Relaxed structures: Pm-3m TaIr3(110) on Pnma GdScO3(100)

2 cells of TaIr3(110) on 1 of GdScO3(100), with [1-10] along [001]; the film is strained by +1.8% and −0.8% in the plane and −0.2% along its normal. The learned potential PET-MAD placed the film on the substrate, for up to three pairs of terminations. DFT then relaxed up to 6 Å on each side of the interface, with the rest of the substrate held and the rest of the film rigid, and the same atoms of each slab alone.

The interface (14 Gd, 30 Ir, 42 O, 14 Sc and 10 Ta atoms), relaxed in r2SCAN+rVV10:
110
Lattice="5.4513 0 0 0 7.9097 0 0 0 46.08" pbc="T T F"
O 3.458 0.139 6.648
O 3.458 3.818 6.647
O 0.577 1.98 7.094
Gd 2.818 5.934 7.328
Sc 5.276 0.117 7.5
Sc 5.275 3.841 7.5
Gd 2.663 1.981 7.641
O 4.933 5.934 7.666
O 1.576 4.501 8.591
O 1.577 7.364 8.59
O 4.427 0.512 9.244
O 4.426 3.441 9.242
O 2.001 1.978 9.917
Gd 0.15 5.933 9.917
Sc 2.69 0.018 10.269
Sc 2.69 3.937 10.269
O 3.405 5.933 10.511
Gd 5.339 1.978 10.659
O 1.065 4.496 11.422
O 1.067 7.369 11.422
O 3.767 0.512 12.013
O 3.767 3.443 12.013
O 0.68 1.977 12.827
Gd 2.626 5.932 12.768
Sc 0 0 13.126
Sc 0 3.955 13.126
O 4.771 5.932 13.426
Gd 2.825 1.977 13.485
O 1.685 4.467 14.24
O 1.685 7.398 14.24
O 4.41 0.512 14.883
O 4.41 3.443 14.883
Gd 0.1 5.932 15.639
O 2.046 1.977 15.697
Sc 2.726 0 15.997
Sc 2.726 3.955 15.997
O 3.406 5.932 16.296
Gd 5.352 1.977 16.355
O 1.041 4.467 17.11
O 1.041 7.398 17.11
O 3.767 0.512 17.753
O 3.767 3.443 17.753
Gd 2.626 5.932 18.509
O 0.68 1.977 18.567
Sc 0 0 18.867
Sc 0 3.955 18.867
Gd 2.825 1.977 19.225
O 4.771 5.932 19.166
O 1.685 4.467 19.98
O 1.685 7.398 19.98
O 4.404 0.514 20.609
O 4.404 3.441 20.609
Gd 0.099 5.932 21.39
O 2.058 1.977 21.454
Sc 2.727 0.01 21.712
Sc 2.727 3.945 21.712
O 3.375 5.932 21.991
Gd 5.344 1.978 22.11
O 1.053 4.44 22.834
O 1.053 7.424 22.834
O 3.803 0.517 23.471
O 3.803 3.438 23.471
Gd 2.677 5.933 24.167
O 0.592 1.978 24.315
Sc 5.445 4.016 24.603
O 4.816 5.932 24.647
Sc 5.445 7.849 24.603
Gd 2.734 1.978 24.872
O 1.902 4.183 25.439
O 1.902 7.682 25.439
Ta 1.777 4.046 27.373
Ir 4.53 3.989 27.405
Ta 1.777 7.82 27.373
Ir 4.53 7.878 27.404
Ir 3.116 1.978 28.433
Ir 0.428 1.978 28.531
Ir 0.43 5.933 28.616
Ir 3.151 5.933 28.597
Ta 4.527 0.036 30.038
Ta 4.527 3.921 30.038
Ir 1.802 0.014 30.057
Ir 1.802 3.943 30.057
Ir 0.442 1.978 31.371
Ir 3.162 1.978 31.373
Ir 0.436 5.933 31.38
Ir 3.167 5.933 31.38
Ta 1.805 0 32.747
Ir 4.53 0.002 32.747
Ta 1.805 3.955 32.747
Ir 4.53 3.957 32.747
Ir 0.442 1.978 34.117
Ir 3.168 1.977 34.119
Ir 0.442 5.933 34.117
Ir 3.168 5.932 34.119
Ir 1.805 0.002 35.493
Ta 4.53 0.001 35.506
Ir 1.805 3.956 35.493
Ta 4.53 3.956 35.506
Ir 0.445 1.975 36.842
Ir 3.167 1.978 36.844
Ir 0.445 5.93 36.842
Ir 3.167 5.933 36.844
Ir 4.533 0.001 38.195
Ir 4.533 3.956 38.195
Ta 1.806 0.003 38.309
Ta 1.806 3.958 38.309
Ir 0.47 1.979 39.469
Ir 3.15 1.976 39.47
Ir 0.47 5.934 39.469
Ir 3.15 5.931 39.47

The strained slab of Pm-3m TaIr3(110) alone (30 Ir and 10 Ta atoms), relaxed in r2SCAN+rVV10:
40
Lattice="5.4513 0 0 0 7.9097 0 0 0 25.6" pbc="T T F"
Ta 1.768 0.006 6.822
Ir 4.493 0.006 6.781
Ta 1.768 3.961 6.822
Ir 4.493 3.961 6.781
Ir 0.414 1.983 7.902
Ir 3.121 1.983 7.902
Ir 0.414 5.938 7.902
Ir 3.121 5.938 7.902
Ir 1.768 0.006 9.365
Ta 4.493 0.006 9.396
Ir 1.768 3.961 9.365
Ta 4.493 3.961 9.396
Ir 0.406 1.983 10.736
Ir 3.13 1.983 10.736
Ir 0.406 5.938 10.736
Ir 3.13 5.938 10.736
Ta 1.768 0.005 12.116
Ir 4.493 0.007 12.116
Ta 1.768 3.96 12.116
Ir 4.493 3.962 12.116
Ir 0.406 1.983 13.486
Ir 3.132 1.982 13.488
Ir 0.406 5.937 13.486
Ir 3.132 5.936 13.488
Ir 1.768 0.006 14.862
Ta 4.493 0.006 14.875
Ir 1.768 3.961 14.862
Ta 4.493 3.961 14.875
Ir 0.408 1.98 16.211
Ir 3.131 1.983 16.213
Ir 0.408 5.935 16.211
Ir 3.131 5.938 16.213
Ir 4.496 0.006 17.564
Ir 4.496 3.961 17.564
Ta 1.77 0.008 17.677
Ta 1.77 3.962 17.677
Ir 0.433 1.984 18.838
Ir 3.113 1.981 18.839
Ir 0.433 5.939 18.838
Ir 3.113 5.936 18.839

The interface (14 Gd, 30 Ir, 42 O, 14 Sc and 10 Ta atoms), relaxed in r2SCAN+rVV10:
110
Lattice="5.4513 0 0 0 7.9097 0 0 0 46.08" pbc="T T F"
O 3.458 0.139 6.706
O 3.458 3.818 6.705
O 0.577 1.98 7.152
Gd 2.818 5.934 7.386
Sc 5.276 0.117 7.558
Sc 5.275 3.841 7.557
Gd 2.663 1.981 7.699
O 4.933 5.934 7.724
O 1.576 4.501 8.648
O 1.577 7.364 8.648
O 4.427 0.512 9.302
O 4.426 3.441 9.3
O 2.001 1.978 9.974
Gd 0.15 5.933 9.975
Sc 2.69 0.018 10.326
Sc 2.69 3.937 10.327
O 3.405 5.933 10.569
Gd 5.339 1.978 10.717
O 1.065 4.496 11.48
O 1.067 7.369 11.48
O 3.767 0.512 12.071
O 3.767 3.443 12.071
Gd 2.626 5.932 12.826
O 0.68 1.977 12.885
Sc 0 0 13.184
Sc 0 3.955 13.184
Gd 2.825 1.977 13.542
O 4.771 5.932 13.484
O 1.685 4.467 14.298
O 1.685 7.398 14.298
O 4.41 0.512 14.941
O 4.41 3.443 14.941
Gd 0.1 5.932 15.696
O 2.046 1.977 15.755
Sc 2.726 0 16.054
Sc 2.726 3.955 16.054
Gd 5.352 1.977 16.412
O 3.406 5.932 16.354
O 1.041 4.467 17.168
O 1.041 7.398 17.168
O 3.767 0.512 17.811
O 3.767 3.443 17.811
O 0.68 1.977 18.625
Gd 2.626 5.932 18.566
Sc 0 0 18.924
Sc 0 3.955 18.924
O 4.771 5.932 19.224
Gd 2.825 1.977 19.282
O 1.685 4.467 20.038
O 1.685 7.398 20.038
O 4.396 0.526 20.647
O 4.398 3.459 20.658
Gd 0.123 5.911 21.415
O 2.075 1.975 21.538
Sc 2.733 3.946 21.787
Sc 2.753 7.902 21.784
O 3.427 5.923 22.091
Gd 5.336 2.002 22.151
O 1.046 4.459 22.917
O 1.062 7.36 22.88
O 3.881 0.524 23.476
O 3.849 3.473 23.522
O 0.604 1.959 24.337
Gd 2.708 5.848 24.271
Sc 0.093 7.865 24.608
Sc 0.038 3.973 24.747
Gd 2.754 1.95 24.892
O 4.78 5.994 25.113
O 1.979 7.651 25.385
O 1.933 4.096 25.453
Ir 4.453 7.055 27.247
Ir 4.423 3.147 27.332
Ir 1.662 3.299 27.321
Ir 1.743 7.157 27.317
Ta 0.318 1.211 28.491
Ir 3.045 1.204 28.597
Ir 3.07 5.149 28.633
Ta 0.329 5.217 28.578
Ir 1.688 3.16 29.978
Ir 4.399 3.171 30.028
Ir 1.686 7.136 29.983
Ir 4.421 7.152 29.951
Ir 0.334 1.197 31.335
Ta 3.056 1.202 31.3
Ir 0.331 5.163 31.333
Ta 3.054 5.164 31.299
Ir 1.703 3.182 32.697
Ir 4.429 3.181 32.699
Ir 1.703 7.136 32.697
Ir 4.429 7.135 32.699
Ta 0.34 1.204 34.07
Ir 3.065 1.206 34.07
Ta 0.34 5.159 34.07
Ir 3.065 5.161 34.07
Ir 1.703 3.18 35.443
Ir 4.427 3.181 35.443
Ir 1.703 7.135 35.443
Ir 4.427 7.135 35.443
Ir 0.341 1.205 36.823
Ta 3.064 1.203 36.822
Ir 0.341 5.16 36.823
Ta 3.064 5.158 36.822
Ir 1.691 3.181 38.269
Ir 4.443 3.181 38.265
Ir 1.691 7.136 38.269
Ir 4.443 7.135 38.265
Ta 0.341 1.203 39.398
Ir 3.069 1.206 39.425
Ta 0.341 5.158 39.398
Ir 3.069 5.161 39.425

The strained slab of Pm-3m TaIr3(110) alone (30 Ir and 10 Ta atoms), relaxed in r2SCAN+rVV10:
40
Lattice="5.4513 0 0 0 7.9097 0 0 0 25.6" pbc="T T F"
Ir 1.687 3.155 6.769
Ir 4.472 3.155 6.769
Ir 1.687 7.11 6.769
Ir 4.472 7.11 6.769
Ta 0.353 1.178 7.963
Ir 3.079 1.178 8.034
Ta 0.353 5.133 7.963
Ir 3.079 5.132 8.034
Ir 1.72 3.155 9.405
Ir 4.438 3.155 9.406
Ir 1.72 7.11 9.405
Ir 4.438 7.11 9.406
Ta 3.079 1.178 10.737
Ta 3.079 5.133 10.737
Ir 0.353 1.177 10.759
Ir 0.353 5.132 10.759
Ir 1.716 3.155 12.11
Ir 4.442 3.154 12.112
Ir 1.716 7.11 12.11
Ir 4.442 7.109 12.112
Ta 0.353 1.178 13.483
Ir 3.078 1.179 13.483
Ta 0.353 5.132 13.483
Ir 3.078 5.134 13.483
Ir 1.717 3.154 14.856
Ir 4.441 3.154 14.856
Ir 1.717 7.109 14.856
Ir 4.441 7.109 14.856
Ir 0.354 1.179 16.236
Ta 3.078 1.176 16.235
Ir 0.354 5.134 16.236
Ta 3.078 5.131 16.235
Ir 1.704 3.155 17.682
Ir 4.456 3.154 17.678
Ir 1.704 7.11 17.682
Ir 4.456 7.109 17.678
Ta 0.354 1.177 18.811
Ir 3.083 1.18 18.838
Ta 0.354 5.132 18.811
Ir 3.083 5.134 18.838
